Relaxed structures from a DFT study of the aqueous equilibrium [VOF2(H2O)3]⁺ ⇌ [VOF2(OH)(H2O)2] + H⁺

They can include metastable forms and fragments. Learned potentials proposed many of the starting structures.

A dissolved species (2 F, 6 H, 4 O and 1 V atoms, charge +1, singlet), relaxed in B3LYP-D4 in a continuum of water:
13
pbc="F F F"
V 0.231 0.249 -0.978
F 1.524 1.435 -1.087
F 1.059 -1.062 -1.802
O -1.137 -1.061 -0.214
O 1.368 -0.591 0.776
O -0.8 0.725 -2.044
O -0.489 1.513 0.497
H -1.04 -1.373 0.703
H -2.084 -0.893 -0.373
H 1.041 -0.447 1.679
H 1.616 -1.529 0.73
H -1.377 1.334 0.854
H 0.089 1.701 1.258

A dissolved species (2 F, 4 H, 3 O and 1 V atoms, charge +1, singlet), relaxed in B3LYP-D4 in a continuum of water:
10
pbc="F F F"
V 0.661 0.596 -0.135
F 2.207 0.069 -0.744
F 1.281 1.392 1.297
O -0.144 -0.923 -1.174
O 0.15 1.739 -1.039
O -0.87 0.143 1.101
H -0.011 -1.836 -0.855
H -1.066 -0.85 -1.488
H -0.778 0.317 2.056
H -1.43 -0.646 0.982

A dissolved species (2 F, 6 H, 4 O and 1 V atoms, charge +1, singlet), relaxed in B3LYP-D4 in a continuum of water:
13
pbc="F F F"
V 1.019 0.158 -0.042
F 1.517 1.667 0.71
F 1.879 -0.924 1.044
O -0.125 -1.402 -0.705
O 1.875 0.095 -1.341
O -0.522 0.039 1.591
O -0.458 1.326 -0.902
H -1.02 -1.528 -0.343
H -0.163 -1.58 -1.662
H -0.466 -0.721 2.194
H -1.467 0.148 1.389
H -0.987 0.933 -1.62
H -1.081 1.789 -0.313

A dissolved species (2 F, 6 H, 4 O and 1 V atoms, charge +1, singlet), relaxed in B3LYP-D4 in a continuum of water:
13
pbc="F F F"
V 0.996 0.249 0.021
F 1.337 1.758 0.852
F 1.962 -0.807 1.041
O 0.047 -1.45 -0.675
O 1.854 0.366 -1.272
O -0.515 -0.008 1.663
O -0.607 1.21 -0.856
H -0.856 -1.645 -0.365
H 0.041 -1.568 -1.642
H -1.27 0.599 1.746
H -0.859 -0.89 1.879
H -1.505 0.977 -0.56
H -0.625 1.21 -1.83

A dissolved species with 12 outer waters (2 F, 30 H, 16 O and 1 V atoms, charge +1, singlet), relaxed in B3LYP-D4 in a continuum of water:
49
pbc="F F F"
V 0.486 2.335 1.261
F -0.416 3.814 1.684
F 1.301 2.219 2.852
O 1.068 0.402 1.114
O 1.618 2.907 0.344
O -1.267 1.415 2.494
O -0.704 1.912 -0.19
H 1.28 -0.136 1.934
H 0.657 -0.221 0.43
H -1.209 0.456 2.733
H -2.139 1.512 2.081
H -1.615 1.441 -0.052
H -0.334 1.594 -1.101
O 2.978 -3.162 1.9
H 2.624 -4.05 2.059
H 2.834 -2.992 0.935
O -4.004 0.982 -2.512
H -4.692 1.666 -2.561
H -4.451 0.166 -2.79
O -2.96 0.775 0.064
H -2.785 -0.182 0.239
H -3.379 0.818 -0.826
O 1.59 -1.221 3.113
H 2.123 -1.969 2.719
H 2.086 -0.899 3.881
O 2.561 -2.448 -0.705
H 1.626 -2.135 -0.787
H 2.71 -3.058 -1.443
O -2.165 -1.781 0.649
H -1.83 -1.713 1.578
H -2.717 -2.577 0.611
O 0.136 -1.227 -0.695
H -0.744 -1.516 -0.355
H -0.014 -0.587 -1.429
O 3.498 0.186 -0.472
H 3.323 -0.769 -0.627
H 2.782 0.44 0.142
O 0.083 0.929 -2.381
H 1.017 1.146 -2.643
H -0.532 1.163 -3.123
O 2.71 1.358 -2.818
H 3.051 0.969 -1.97
H 2.97 2.291 -2.792
O -1.832 1.567 -4.178
H -2.638 1.354 -3.652
H -1.888 1.004 -4.965
O -1.12 -1.251 3.106
H -1.531 -1.554 3.929
H -0.145 -1.373 3.217

A dissolved species with 12 outer waters (2 F, 30 H, 16 O and 1 V atoms, charge +1, singlet), relaxed in B3LYP-D4 in a continuum of water:
49
pbc="F F F"
V 0.421 2.025 0.401
F -0.164 3.694 0.217
F 1.608 2.385 1.671
O 0.52 0.114 0.899
O 1.338 1.862 -0.861
O -1.052 2.062 2.071
O -1.257 1.44 -0.644
H -0.098 -0.209 1.642
H 0.398 -0.548 0.122
H -1.908 2.559 1.951
H -1.267 1.216 2.51
H -1.785 0.695 -0.233
H -1.022 1.099 -1.563
O 3.482 -0.484 -1.338
H 2.784 0.183 -1.437
H 3.058 -1.332 -1.593
O 0.079 -2.811 3.689
H -0.444 -3.611 3.853
H 0.691 -3.046 2.945
O 2.264 -2.979 -1.732
H 2.616 -3.613 -1.087
H 2.26 -3.451 -2.58
O -0.572 0.353 -2.931
H -1.234 0.253 -3.631
H 0.235 0.754 -3.349
O -2.44 -0.813 0.207
H -1.777 -1.372 -0.247
H -3.298 -1.057 -0.172
O -3.208 3.461 -1.001
H -3.969 3.068 -1.455
H -2.528 2.755 -0.984
O -1.188 -0.666 2.675
H -1.844 -0.954 2.007
H -0.811 -1.487 3.093
O -3.29 3.497 1.737
H -3.395 3.519 0.753
H -4.089 3.06 2.07
O 1.701 1.517 -3.815
H 2.395 0.881 -4.05
H 1.968 1.862 -2.946
O 1.776 -3.316 1.59
H 2.315 -2.491 1.489
H 1.218 -3.342 0.798
O 3.137 -0.923 1.404
H 3.393 -0.783 0.462
H 2.302 -0.421 1.468
O 0.037 -1.524 -1.012
H -0.142 -0.965 -1.803
H 0.785 -2.116 -1.259
